Relaxed surfaces of ScP (Fm-3m)

Miller indices refer to the conventional cell with roughly a = 5.3 Å. A slab's termination, or an adsorbate's site, needn't be the most stable one. Unless it was free, the lattice is the bulk crystal's, which may come from another functional.

A (100) slab (6 P and 6 Sc atoms), relaxed in r2SCAN:
12
Lattice="3.7606 0 0 0 3.7606 0 0 0 28.1957" pbc="T T F"
P 1.88 1.88 7.378
Sc 0 0 7.547
P 0 0 10.121
Sc 1.88 1.88 10.094
Sc 0 0 12.779
P 1.88 1.88 12.758
P 0 0 15.438
Sc 1.88 1.88 15.417
Sc 0 0 18.102
P 1.88 1.88 18.075
Sc 1.88 1.88 20.649
P 0 0 20.817
